Relaxed structures from a DFT study of these cases:
- a 2-atom Bi cluster on bare AlN(10-10)
- a single Bi adatom on bare AlN(10-10)
- a 3-atom Bi cluster on bare AlN(10-10)
- a 4-atom Bi cluster on bare AlN(10-10)

They can include metastable forms and reference structures, such as a clean host or a free molecule. Learned potentials proposed many of the starting structures, and made any amorphous part.

A slab (Al48Bi3N48, net moment 1 μB), relaxed in r2SCAN+rVV10 with the first 48 atoms held:
99
Lattice="10.556 0 0 -4.6852 8.7729 0 0 0 27.4" pbc="T T F"
N 8.3 0.931 2
N 0.482 2.393 2
N 3.22 3.856 2
N 5.958 5.318 2
N -1.861 6.78 2
N 0.877 8.242 2
Al 1.306 0.851 2.201
Al 4.044 2.313 2.201
Al 6.782 3.775 2.201
Al -1.037 5.237 2.201
Al 1.701 6.699 2.201
Al 4.439 8.161 2.201
Al 6.656 0.716 2.763
N 3.024 0.928 2.84
Al -1.162 2.178 2.763
N 5.762 2.39 2.84
Al 1.576 3.64 2.763
N -2.057 3.853 2.84
Al 4.313 5.102 2.763
N 0.681 5.315 2.84
Al -3.505 6.564 2.763
N 3.419 6.777 2.84
Al -0.767 8.026 2.763
N -4.399 8.239 2.84
N 6.92 0.221 4.64
N -0.898 1.683 4.64
N 1.84 3.146 4.64
N 4.577 4.608 4.64
N -3.241 6.07 4.64
N -0.503 7.532 4.64
Al -0.01 0.019 4.68
Al 2.728 1.482 4.68
Al 5.466 2.944 4.68
Al -2.352 4.406 4.68
Al 0.386 5.868 4.68
Al 3.124 7.33 4.68
Al 5.277 0.003 5.512
N 1.644 0.218 5.535
Al 8.015 1.465 5.512
N 4.381 1.681 5.535
Al 0.197 2.927 5.512
N 7.119 3.143 5.535
Al 2.935 4.389 5.512
N -0.699 4.605 5.535
Al 5.672 5.852 5.512
N 2.039 6.067 5.535
Al -2.146 7.314 5.512
N 4.776 7.529 5.535
Al 1.365 0.74 7.333
N 8.292 0.95 7.327
Al 4.106 2.195 7.346
N 0.472 2.412 7.318
Al 6.839 3.661 7.346
N 3.209 3.872 7.327
Al -0.976 5.124 7.341
N 5.949 5.342 7.327
Al 1.763 6.588 7.346
N -1.869 6.796 7.313
Al 4.502 8.044 7.346
N 0.862 8.263 7.327
Al 6.636 0.747 8.184
N 3.001 0.941 8.219
Al -1.177 2.222 8.181
N 5.745 2.413 8.225
Al 1.548 3.677 8.181
N -2.073 3.88 8.211
Al 4.298 5.136 8.184
N 0.667 5.343 8.211
Al -3.502 6.595 8.197
N 3.409 6.803 8.225
Al -0.794 8.041 8.197
N -4.397 8.265 8.219
N 6.932 0.197 10.032
Al 2.773 1.457 10.042
N -0.876 1.656 10.004
N 1.85 3.112 10.004
N 4.591 4.585 10.033
N -3.222 6.072 10.01
N -0.515 7.518 10.01
Al 5.857 8.741 10.041
Al 5.486 2.908 10.105
Al -2.338 4.383 10.076
Al 0.397 5.844 10.076
Al 3.142 7.293 10.105
Al 5.209 0.097 10.671
Al 7.964 1.582 10.658
Al 2.866 4.497 10.658
Al 5.632 5.961 10.671
Al 0.146 3.023 10.756
N -0.688 4.583 10.834
N 1.653 0.2 10.923
N 4.384 1.652 10.866
N 7.137 3.127 10.857
N 2.042 6.043 10.857
N 4.798 7.511 10.865
Al -2.138 7.301 10.954
Bi 1.124 1.184 12.866
Bi -1.53 6.168 13.405
Bi -2.672 8.277 15.006

A slab (Al48Bi3N48, net moment 1 μB), relaxed in PBEsol with the first 48 atoms held:
99
Lattice="10.556 0 0 -4.6852 8.7729 0 0 0 27.4" pbc="T T F"
N 8.3 0.931 2
N 0.482 2.393 2
N 3.22 3.856 2
N 5.958 5.318 2
N -1.861 6.78 2
N 0.877 8.242 2
Al 1.306 0.851 2.201
Al 4.044 2.313 2.201
Al 6.782 3.775 2.201
Al -1.037 5.237 2.201
Al 1.701 6.699 2.201
Al 4.439 8.161 2.201
Al 6.656 0.716 2.763
N 3.024 0.928 2.84
Al -1.162 2.178 2.763
N 5.762 2.39 2.84
Al 1.576 3.64 2.763
N -2.057 3.853 2.84
Al 4.313 5.102 2.763
N 0.681 5.315 2.84
Al -3.505 6.564 2.763
N 3.419 6.777 2.84
Al -0.767 8.026 2.763
N -4.399 8.239 2.84
N 6.92 0.221 4.64
N -0.898 1.683 4.64
N 1.84 3.146 4.64
N 4.577 4.608 4.64
N -3.241 6.07 4.64
N -0.503 7.532 4.64
Al -0.01 0.019 4.68
Al 2.728 1.482 4.68
Al 5.466 2.944 4.68
Al -2.352 4.406 4.68
Al 0.386 5.868 4.68
Al 3.124 7.33 4.68
Al 5.277 0.003 5.512
N 1.644 0.218 5.535
Al 8.015 1.465 5.512
N 4.381 1.681 5.535
Al 0.197 2.927 5.512
N 7.119 3.143 5.535
Al 2.935 4.389 5.512
N -0.699 4.605 5.535
Al 5.672 5.852 5.512
N 2.039 6.067 5.535
Al -2.146 7.314 5.512
N 4.776 7.529 5.535
N 8.286 0.948 7.314
N 0.476 2.414 7.311
Al 6.837 3.663 7.335
N 3.201 3.875 7.348
Al -0.973 5.128 7.333
N 5.945 5.339 7.331
N -1.866 6.802 7.324
N 0.865 8.269 7.344
Al 1.369 0.739 7.35
Al 4.104 2.196 7.355
Al 1.76 6.586 7.35
Al 4.499 8.047 7.351
Al 6.665 0.744 8.225
N 3.005 0.97 8.247
Al -1.169 2.195 8.181
N 5.761 2.417 8.235
Al 1.544 3.64 8.234
N -2.068 3.873 8.203
Al 4.292 5.143 8.2
N 0.664 5.324 8.227
Al -3.517 6.611 8.197
N 3.396 6.808 8.242
Al -0.8 8.069 8.212
N -4.41 8.262 8.214
N -0.877 1.669 9.939
Al 8.211 4.387 9.989
Al 0.43 5.858 10.042
N -3.226 6.046 10.014
N -0.495 7.51 10.032
N 6.956 0.228 10.079
Al 2.733 1.438 10.14
Al 5.457 2.889 10.063
N 1.805 3.114 10.098
N 4.592 4.582 10.054
Al 3.135 7.305 10.123
Al -4.661 8.768 10.078
Al 5.224 0.113 10.684
Al 2.859 4.493 10.691
Al 5.62 5.985 10.7
N -0.696 4.584 10.85
N 1.647 0.188 10.899
Al 8.111 1.47 10.911
N 4.398 1.67 10.911
Al 0.119 2.881 10.945
N 7.15 3.108 10.854
N 2.033 6.05 10.903
Al -2.186 7.379 10.877
N 4.785 7.535 10.878
Bi -1.088 5.342 12.918
Bi 6.998 3.59 13.038
Bi 9.475 1.926 13.469

A slab (Al48Bi3N48, net moment 1 μB), relaxed in rev-vdW-DF2 with the first 48 atoms held:
99
Lattice="10.556 0 0 -4.6852 8.7729 0 0 0 27.4" pbc="T T F"
N 8.3 0.931 2
N 0.482 2.393 2
N 3.22 3.856 2
N 5.958 5.318 2
N -1.861 6.78 2
N 0.877 8.242 2
Al 1.306 0.851 2.201
Al 4.044 2.313 2.201
Al 6.782 3.775 2.201
Al -1.037 5.237 2.201
Al 1.701 6.699 2.201
Al 4.439 8.161 2.201
Al 6.656 0.716 2.763
N 3.024 0.928 2.84
Al -1.162 2.178 2.763
N 5.762 2.39 2.84
Al 1.576 3.64 2.763
N -2.057 3.853 2.84
Al 4.313 5.102 2.763
N 0.681 5.315 2.84
Al -3.505 6.564 2.763
N 3.419 6.777 2.84
Al -0.767 8.026 2.763
N -4.399 8.239 2.84
N 6.92 0.221 4.64
N -0.898 1.683 4.64
N 1.84 3.146 4.64
N 4.577 4.608 4.64
N -3.241 6.07 4.64
N -0.503 7.532 4.64
Al -0.01 0.019 4.68
Al 2.728 1.482 4.68
Al 5.466 2.944 4.68
Al -2.352 4.406 4.68
Al 0.386 5.868 4.68
Al 3.124 7.33 4.68
Al 5.277 0.003 5.512
N 1.644 0.218 5.535
Al 8.015 1.465 5.512
N 4.381 1.681 5.535
Al 0.197 2.927 5.512
N 7.119 3.143 5.535
Al 2.935 4.389 5.512
N -0.699 4.605 5.535
Al 5.672 5.852 5.512
N 2.039 6.067 5.535
Al -2.146 7.314 5.512
N 4.776 7.529 5.535
N 8.286 0.948 7.321
N 0.476 2.414 7.319
Al 6.836 3.662 7.341
Al -0.972 5.128 7.339
N 5.944 5.339 7.338
N -1.866 6.802 7.331
Al 1.371 0.739 7.355
Al 4.104 2.195 7.361
N 3.201 3.875 7.354
Al 1.76 6.586 7.356
Al 4.499 8.046 7.356
N 0.865 8.27 7.35
Al 6.663 0.745 8.234
Al -1.169 2.196 8.193
Al 1.544 3.641 8.245
N -2.069 3.875 8.218
Al 4.291 5.142 8.21
N 0.664 5.325 8.241
Al -3.516 6.609 8.208
Al -0.799 8.068 8.225
N -4.41 8.262 8.225
N 3.006 0.969 8.261
N 5.76 2.418 8.25
N 3.396 6.808 8.255
N -0.879 1.673 9.957
Al 8.211 4.387 10.01
N -3.228 6.047 10.034
N 6.952 0.229 10.093
Al 5.458 2.892 10.084
N 1.807 3.117 10.115
N 4.59 4.584 10.072
Al 0.427 5.857 10.062
Al 3.133 7.309 10.139
N -0.496 7.511 10.05
Al -4.662 8.772 10.09
Al 2.733 1.441 10.16
Al 5.225 0.109 10.719
Al 2.86 4.491 10.729
Al 5.617 5.986 10.725
N 1.645 0.188 10.916
Al 8.107 1.471 10.93
N 4.399 1.67 10.935
N 7.149 3.111 10.887
N -0.699 4.584 10.881
N 2.032 6.052 10.923
Al -2.187 7.38 10.904
N 4.784 7.538 10.895
Al 0.121 2.881 10.97
Bi -1.083 5.36 12.972
Bi 6.985 3.58 13.097
Bi 9.488 1.869 13.498

A slab (Al48Bi3N48, net moment 1 μB), relaxed in PBEsol with the first 48 atoms held:
99
Lattice="10.556 0 0 -4.6852 8.7729 0 0 0 27.4" pbc="T T F"
N 8.3 0.931 2
N 0.482 2.393 2
N 3.22 3.856 2
N 5.958 5.318 2
N -1.861 6.78 2
N 0.877 8.242 2
Al 1.306 0.851 2.201
Al 4.044 2.313 2.201
Al 6.782 3.775 2.201
Al -1.037 5.237 2.201
Al 1.701 6.699 2.201
Al 4.439 8.161 2.201
Al 6.656 0.716 2.763
N 3.024 0.928 2.84
Al -1.162 2.178 2.763
N 5.762 2.39 2.84
Al 1.576 3.64 2.763
N -2.057 3.853 2.84
Al 4.313 5.102 2.763
N 0.681 5.315 2.84
Al -3.505 6.564 2.763
N 3.419 6.777 2.84
Al -0.767 8.026 2.763
N -4.399 8.239 2.84
N 6.92 0.221 4.64
N -0.898 1.683 4.64
N 1.84 3.146 4.64
N 4.577 4.608 4.64
N -3.241 6.07 4.64
N -0.503 7.532 4.64
Al -0.01 0.019 4.68
Al 2.728 1.482 4.68
Al 5.466 2.944 4.68
Al -2.352 4.406 4.68
Al 0.386 5.868 4.68
Al 3.124 7.33 4.68
Al 5.277 0.003 5.512
N 1.644 0.218 5.535
Al 8.015 1.465 5.512
N 4.381 1.681 5.535
Al 0.197 2.927 5.512
N 7.119 3.143 5.535
Al 2.935 4.389 5.512
N -0.699 4.605 5.535
Al 5.672 5.852 5.512
N 2.039 6.067 5.535
Al -2.146 7.314 5.512
N 4.776 7.529 5.535
Al 1.365 0.739 7.338
N 8.291 0.951 7.332
N 0.471 2.413 7.322
N 3.208 3.874 7.332
Al -0.976 5.123 7.347
N 5.948 5.343 7.331
N -1.87 6.797 7.316
N 0.861 8.264 7.331
Al 4.106 2.195 7.352
Al 6.84 3.661 7.353
Al 1.764 6.587 7.352
Al 4.502 8.044 7.352
Al 6.637 0.746 8.197
N 3.001 0.942 8.23
Al -1.177 2.221 8.193
N 5.744 2.415 8.239
Al 1.548 3.676 8.194
N -2.073 3.882 8.227
Al 4.299 5.135 8.198
N 0.665 5.345 8.227
Al -3.502 6.594 8.207
N 3.408 6.805 8.24
Al -0.793 8.04 8.207
N -4.398 8.266 8.23
N 6.931 0.196 10.047
N -0.874 1.656 10.017
N 1.848 3.11 10.017
N 4.592 4.584 10.047
N -3.22 6.072 10.021
N -0.516 7.516 10.02
Al 2.775 1.454 10.057
Al 5.487 2.905 10.121
Al -2.336 4.382 10.095
Al 0.396 5.841 10.094
Al 3.143 7.291 10.121
Al 5.858 8.738 10.056
Al 5.206 0.097 10.69
Al 7.964 1.584 10.674
Al 2.864 4.498 10.674
Al 5.634 5.964 10.69
Al 0.147 3.021 10.782
N 1.655 0.197 10.941
N 4.381 1.658 10.899
N 7.135 3.133 10.892
N -0.69 4.589 10.879
N 2.038 6.049 10.892
N 4.795 7.517 10.898
Al -2.136 7.296 10.975
Bi 1.132 1.172 12.879
Bi -1.521 6.154 13.409
Bi -2.659 8.256 14.998

A slab (Al48Bi3N48, net moment 1 μB), relaxed in rev-vdW-DF2 with the first 48 atoms held:
99
Lattice="10.556 0 0 -4.6852 8.7729 0 0 0 27.4" pbc="T T F"
N 8.3 0.931 2
N 0.482 2.393 2
N 3.22 3.856 2
N 5.958 5.318 2
N -1.861 6.78 2
N 0.877 8.242 2
Al 1.306 0.851 2.201
Al 4.044 2.313 2.201
Al 6.782 3.775 2.201
Al -1.037 5.237 2.201
Al 1.701 6.699 2.201
Al 4.439 8.161 2.201
Al 6.656 0.716 2.763
N 3.024 0.928 2.84
Al -1.162 2.178 2.763
N 5.762 2.39 2.84
Al 1.576 3.64 2.763
N -2.057 3.853 2.84
Al 4.313 5.102 2.763
N 0.681 5.315 2.84
Al -3.505 6.564 2.763
N 3.419 6.777 2.84
Al -0.767 8.026 2.763
N -4.399 8.239 2.84
N 6.92 0.221 4.64
N -0.898 1.683 4.64
N 1.84 3.146 4.64
N 4.577 4.608 4.64
N -3.241 6.07 4.64
N -0.503 7.532 4.64
Al -0.01 0.019 4.68
Al 2.728 1.482 4.68
Al 5.466 2.944 4.68
Al -2.352 4.406 4.68
Al 0.386 5.868 4.68
Al 3.124 7.33 4.68
Al 5.277 0.003 5.512
N 1.644 0.218 5.535
Al 8.015 1.465 5.512
N 4.381 1.681 5.535
Al 0.197 2.927 5.512
N 7.119 3.143 5.535
Al 2.935 4.389 5.512
N -0.699 4.605 5.535
Al 5.672 5.852 5.512
N 2.039 6.067 5.535
Al -2.146 7.314 5.512
N 4.776 7.529 5.535
Al 1.366 0.738 7.346
N 8.291 0.951 7.337
N 0.471 2.413 7.328
N 3.208 3.874 7.337
N 5.948 5.343 7.337
N -1.87 6.798 7.323
N 0.861 8.264 7.337
Al 4.107 2.194 7.359
Al 6.84 3.66 7.358
Al -0.976 5.123 7.353
Al 1.764 6.587 7.358
Al 4.502 8.043 7.359
Al 6.637 0.746 8.209
N 3 0.943 8.245
Al -1.177 2.219 8.205
Al 1.55 3.675 8.205
N -2.073 3.882 8.238
Al 4.299 5.134 8.209
N 0.666 5.344 8.238
Al -3.502 6.593 8.22
Al -0.793 8.04 8.22
N -4.399 8.267 8.244
N 5.744 2.416 8.253
N 3.407 6.805 8.253
N -0.874 1.655 10.034
N 1.85 3.11 10.034
N -3.221 6.072 10.04
N -0.515 7.516 10.04
N 6.932 0.196 10.064
Al 2.773 1.451 10.078
Al 5.487 2.905 10.141
Al -2.336 4.382 10.11
N 4.591 4.584 10.064
Al 0.397 5.842 10.109
Al 3.144 7.291 10.141
Al 5.862 8.739 10.078
Al 5.21 0.092 10.725
Al 7.968 1.577 10.711
Al 2.867 4.491 10.712
Al 5.636 5.957 10.725
Al 0.148 3.019 10.806
N 4.382 1.655 10.919
N 7.137 3.13 10.911
N -0.69 4.587 10.892
N 2.039 6.045 10.911
N 4.797 7.514 10.919
N 1.655 0.198 10.973
Al -2.135 7.294 11.004
Bi 1.124 1.187 12.937
Bi -1.512 6.138 13.451
Bi -2.659 8.253 15.071

A slab (Al48Bi4N48), relaxed in r2SCAN+rVV10 with the first 48 atoms held:
100
Lattice="10.556 0 0 -4.6852 8.7729 0 0 0 27.4" pbc="T T F"
N 8.3 0.931 2
N 0.482 2.393 2
N 3.22 3.856 2
N 5.958 5.318 2
N -1.861 6.78 2
N 0.877 8.242 2
Al 1.306 0.851 2.201
Al 4.044 2.313 2.201
Al 6.782 3.775 2.201
Al -1.037 5.237 2.201
Al 1.701 6.699 2.201
Al 4.439 8.161 2.201
Al 6.656 0.716 2.763
N 3.024 0.928 2.84
Al -1.162 2.178 2.763
N 5.762 2.39 2.84
Al 1.576 3.64 2.763
N -2.057 3.853 2.84
Al 4.313 5.102 2.763
N 0.681 5.315 2.84
Al -3.505 6.564 2.763
N 3.419 6.777 2.84
Al -0.767 8.026 2.763
N -4.399 8.239 2.84
N 6.92 0.221 4.64
N -0.898 1.683 4.64
N 1.84 3.146 4.64
N 4.577 4.608 4.64
N -3.241 6.07 4.64
N -0.503 7.532 4.64
Al -0.01 0.019 4.68
Al 2.728 1.482 4.68
Al 5.466 2.944 4.68
Al -2.352 4.406 4.68
Al 0.386 5.868 4.68
Al 3.124 7.33 4.68
Al 5.277 0.003 5.512
N 1.644 0.218 5.535
Al 8.015 1.465 5.512
N 4.381 1.681 5.535
Al 0.197 2.927 5.512
N 7.119 3.143 5.535
Al 2.935 4.389 5.512
N -0.699 4.605 5.535
Al 5.672 5.852 5.512
N 2.039 6.067 5.535
Al -2.146 7.314 5.512
N 4.776 7.529 5.535
Al 1.364 0.742 7.342
N 8.29 0.948 7.315
Al 4.105 2.2 7.345
N 0.464 2.418 7.33
Al 6.84 3.671 7.336
N 3.215 3.877 7.317
N 5.945 5.338 7.309
Al 1.76 6.588 7.338
N -1.871 6.796 7.325
Al 4.497 8.051 7.33
N 0.87 8.265 7.326
Al -0.976 5.118 7.351
Al 6.65 0.758 8.193
N 3.008 0.95 8.217
Al 9.361 2.201 8.202
N 5.761 2.422 8.217
Al 1.576 3.67 8.197
N 8.475 3.871 8.236
Al 4.306 5.127 8.204
N 0.678 5.343 8.231
Al 7.022 6.585 8.188
N 3.41 6.8 8.215
Al -0.785 8.06 8.182
N 6.131 8.259 8.215
Al 0.022 0.012 10.04
N 6.94 0.207 9.999
N 9.634 1.666 10.023
Al 5.457 2.925 10.046
N 1.852 3.133 10.009
N 4.597 4.616 9.987
N 7.319 6.051 9.99
Al 3.145 7.309 10.012
N -0.485 7.497 10.035
Al 2.737 1.453 10.092
Al -2.33 4.384 10.078
Al 0.387 5.815 10.072
Al 5.232 0.115 10.669
Al 0.145 3.019 10.663
Al -2.217 7.411 10.664
N 4.4 1.657 10.825
N 1.643 0.192 10.853
Al 2.973 4.363 10.895
N -0.688 4.573 10.874
Al 5.679 5.856 10.92
N 2.077 6.038 10.865
N 4.794 7.508 10.889
Al 7.984 1.469 10.967
N 7.099 3.13 10.952
Bi 4.34 8.458 12.923
Bi 6.544 4.194 12.99
Bi 2.019 6.481 13.096
Bi 3.526 3.829 13.538

A slab (Al48Bi4N48), relaxed in r2SCAN+rVV10 with the first 48 atoms held:
100
Lattice="10.556 0 0 -4.6852 8.7729 0 0 0 27.4" pbc="T T F"
N 8.3 0.931 2
N 0.482 2.393 2
N 3.22 3.856 2
N 5.958 5.318 2
N -1.861 6.78 2
N 0.877 8.242 2
Al 1.306 0.851 2.201
Al 4.044 2.313 2.201
Al 6.782 3.775 2.201
Al -1.037 5.237 2.201
Al 1.701 6.699 2.201
Al 4.439 8.161 2.201
Al 6.656 0.716 2.763
N 3.024 0.928 2.84
Al -1.162 2.178 2.763
N 5.762 2.39 2.84
Al 1.576 3.64 2.763
N -2.057 3.853 2.84
Al 4.313 5.102 2.763
N 0.681 5.315 2.84
Al -3.505 6.564 2.763
N 3.419 6.777 2.84
Al -0.767 8.026 2.763
N -4.399 8.239 2.84
N 6.92 0.221 4.64
N -0.898 1.683 4.64
N 1.84 3.146 4.64
N 4.577 4.608 4.64
N -3.241 6.07 4.64
N -0.503 7.532 4.64
Al -0.01 0.019 4.68
Al 2.728 1.482 4.68
Al 5.466 2.944 4.68
Al -2.352 4.406 4.68
Al 0.386 5.868 4.68
Al 3.124 7.33 4.68
Al 5.277 0.003 5.512
N 1.644 0.218 5.535
Al 8.015 1.465 5.512
N 4.381 1.681 5.535
Al 0.197 2.927 5.512
N 7.119 3.143 5.535
Al 2.935 4.389 5.512
N -0.699 4.605 5.535
Al 5.672 5.852 5.512
N 2.039 6.067 5.535
Al -2.146 7.314 5.512
N 4.776 7.529 5.535
N 8.296 0.951 7.317
Al 4.096 2.199 7.337
N 0.474 2.42 7.343
Al 6.847 3.668 7.337
N 3.205 3.873 7.307
N 5.951 5.34 7.306
Al 1.76 6.588 7.334
N -1.879 6.801 7.343
Al 4.499 8.051 7.335
N 0.862 8.257 7.317
Al 1.361 0.733 7.35
Al -0.97 5.126 7.35
Al 6.636 0.754 8.171
N 2.997 0.959 8.227
Al 9.367 2.219 8.193
N 5.751 2.411 8.173
Al 1.593 3.668 8.223
N -2.067 3.892 8.226
Al 4.302 5.122 8.172
N 0.692 5.34 8.237
Al 7.018 6.566 8.224
N 3.408 6.797 8.219
Al -0.786 8.071 8.193
N 6.129 8.244 8.237
N 4.576 4.61 9.917
N 6.939 0.184 9.967
N 9.668 1.65 10.026
Al 5.476 2.926 10.007
Al 3.143 7.293 10.015
N -0.482 7.504 10.026
Al 2.748 1.465 10.108
N 1.875 3.162 10.079
Al 8.207 4.38 10.107
Al 0.386 5.813 10.06
N 7.281 6.05 10.079
Al -4.649 8.761 10.06
Al 5.243 0.118 10.741
Al 7.938 1.557 10.741
Al 0.146 3.034 10.671
Al -2.207 7.417 10.67
N 4.41 1.678 10.814
N 7.106 3.118 10.815
N 1.651 0.198 10.879
N -0.686 4.586 10.878
Al 3.037 4.389 10.967
Al 5.615 5.766 10.967
N 2.065 6.048 10.957
N 4.777 7.497 10.958
Bi 1.497 7.054 12.886
Bi 4.258 8.528 12.889
Bi 4.821 4.149 13.19
Bi 3.675 6.292 14.788

A slab (Al48Bi4N48), relaxed in PBEsol with the first 48 atoms held:
100
Lattice="10.556 0 0 -4.6852 8.7729 0 0 0 27.4" pbc="T T F"
N 8.3 0.931 2
N 0.482 2.393 2
N 3.22 3.856 2
N 5.958 5.318 2
N -1.861 6.78 2
N 0.877 8.242 2
Al 1.306 0.851 2.201
Al 4.044 2.313 2.201
Al 6.782 3.775 2.201
Al -1.037 5.237 2.201
Al 1.701 6.699 2.201
Al 4.439 8.161 2.201
Al 6.656 0.716 2.763
N 3.024 0.928 2.84
Al -1.162 2.178 2.763
N 5.762 2.39 2.84
Al 1.576 3.64 2.763
N -2.057 3.853 2.84
Al 4.313 5.102 2.763
N 0.681 5.315 2.84
Al -3.505 6.564 2.763
N 3.419 6.777 2.84
Al -0.767 8.026 2.763
N -4.399 8.239 2.84
N 6.92 0.221 4.64
N -0.898 1.683 4.64
N 1.84 3.146 4.64
N 4.577 4.608 4.64
N -3.241 6.07 4.64
N -0.503 7.532 4.64
Al -0.01 0.019 4.68
Al 2.728 1.482 4.68
Al 5.466 2.944 4.68
Al -2.352 4.406 4.68
Al 0.386 5.868 4.68
Al 3.124 7.33 4.68
Al 5.277 0.003 5.512
N 1.644 0.218 5.535
Al 8.015 1.465 5.512
N 4.381 1.681 5.535
Al 0.197 2.927 5.512
N 7.119 3.143 5.535
Al 2.935 4.389 5.512
N -0.699 4.605 5.535
Al 5.672 5.852 5.512
N 2.039 6.067 5.535
Al -2.146 7.314 5.512
N 4.776 7.529 5.535
Al 1.364 0.742 7.349
N 8.289 0.95 7.32
N 0.462 2.42 7.335
Al 6.84 3.669 7.343
N 3.214 3.877 7.321
N 5.944 5.339 7.312
Al 1.76 6.588 7.343
N -1.871 6.798 7.33
Al 4.496 8.051 7.335
N 0.869 8.267 7.332
Al 4.107 2.199 7.353
Al -0.976 5.116 7.358
Al 6.65 0.757 8.207
N 3.007 0.952 8.233
Al 9.361 2.2 8.214
N 5.76 2.424 8.235
Al 1.577 3.668 8.209
Al 4.307 5.125 8.213
N 0.677 5.344 8.244
Al 7.023 6.584 8.198
N 3.409 6.801 8.225
Al -0.783 8.059 8.197
N 6.131 8.261 8.226
N 8.473 3.873 8.252
N 6.943 0.211 10.018
N 9.629 1.667 10.039
N 1.855 3.133 10.024
N 4.598 4.616 9.999
N 7.316 6.048 10.002
Al 3.145 7.309 10.026
Al 0.022 0.013 10.053
Al 2.738 1.45 10.11
Al 5.459 2.923 10.069
Al -2.33 4.38 10.1
Al 0.388 5.811 10.088
N -0.485 7.497 10.051
Al 5.234 0.113 10.698
Al 0.144 3.021 10.679
Al -2.22 7.412 10.678
N 1.638 0.197 10.888
N 4.396 1.663 10.867
Al 2.979 4.358 10.919
N -0.691 4.578 10.912
Al 5.678 5.852 10.941
N 2.078 6.037 10.886
N 4.795 7.508 10.906
Al 7.988 1.464 11.005
N 7.097 3.132 10.993
Bi 4.362 8.433 12.936
Bi 6.539 4.216 13.01
Bi 2.025 6.488 13.104
Bi 3.543 3.85 13.561

A slab (Al48Bi4N48), relaxed in rev-vdW-DF2 with the first 48 atoms held:
100
Lattice="10.556 0 0 -4.6852 8.7729 0 0 0 27.4" pbc="T T F"
N 8.3 0.931 2
N 0.482 2.393 2
N 3.22 3.856 2
N 5.958 5.318 2
N -1.861 6.78 2
N 0.877 8.242 2
Al 1.306 0.851 2.201
Al 4.044 2.313 2.201
Al 6.782 3.775 2.201
Al -1.037 5.237 2.201
Al 1.701 6.699 2.201
Al 4.439 8.161 2.201
Al 6.656 0.716 2.763
N 3.024 0.928 2.84
Al -1.162 2.178 2.763
N 5.762 2.39 2.84
Al 1.576 3.64 2.763
N -2.057 3.853 2.84
Al 4.313 5.102 2.763
N 0.681 5.315 2.84
Al -3.505 6.564 2.763
N 3.419 6.777 2.84
Al -0.767 8.026 2.763
N -4.399 8.239 2.84
N 6.92 0.221 4.64
N -0.898 1.683 4.64
N 1.84 3.146 4.64
N 4.577 4.608 4.64
N -3.241 6.07 4.64
N -0.503 7.532 4.64
Al -0.01 0.019 4.68
Al 2.728 1.482 4.68
Al 5.466 2.944 4.68
Al -2.352 4.406 4.68
Al 0.386 5.868 4.68
Al 3.124 7.33 4.68
Al 5.277 0.003 5.512
N 1.644 0.218 5.535
Al 8.015 1.465 5.512
N 4.381 1.681 5.535
Al 0.197 2.927 5.512
N 7.119 3.143 5.535
Al 2.935 4.389 5.512
N -0.699 4.605 5.535
Al 5.672 5.852 5.512
N 2.039 6.067 5.535
Al -2.146 7.314 5.512
N 4.776 7.529 5.535
N 8.289 0.949 7.326
N 0.463 2.419 7.339
Al 6.841 3.668 7.349
N 3.214 3.878 7.327
N 5.944 5.34 7.32
Al 1.761 6.587 7.35
N -1.871 6.798 7.335
Al 4.497 8.05 7.342
N 0.87 8.267 7.337
Al 1.365 0.74 7.355
Al 4.107 2.198 7.359
Al -0.975 5.116 7.363
Al 6.651 0.755 8.221
N 3.008 0.952 8.245
Al 9.362 2.199 8.226
N 5.76 2.424 8.246
Al 1.576 3.667 8.219
Al 4.307 5.123 8.228
Al 7.025 6.583 8.212
N 3.409 6.801 8.24
Al -0.783 8.059 8.208
N 6.131 8.261 8.24
N 8.474 3.873 8.262
N 0.677 5.343 8.255
N 6.943 0.211 10.039
N 1.854 3.133 10.038
N 4.596 4.616 10.02
N 7.317 6.049 10.022
Al 3.145 7.308 10.047
Al 0.02 0.011 10.073
Al 2.738 1.451 10.126
N 9.631 1.666 10.055
Al 5.461 2.923 10.086
Al -2.329 4.38 10.116
Al 0.389 5.812 10.104
N -0.484 7.497 10.068
Al 5.236 0.11 10.734
Al 0.147 3.016 10.712
Al -2.216 7.408 10.714
N 1.639 0.196 10.907
N 4.397 1.662 10.885
Al 2.974 4.358 10.944
N -0.689 4.577 10.93
N 2.075 6.039 10.91
N 4.793 7.508 10.934
Al 7.991 1.466 11.028
N 7.099 3.134 11.01
Al 5.679 5.852 10.966
Bi 4.359 8.448 12.991
Bi 6.536 4.216 13.061
Bi 1.973 6.506 13.147
Bi 3.499 3.816 13.601
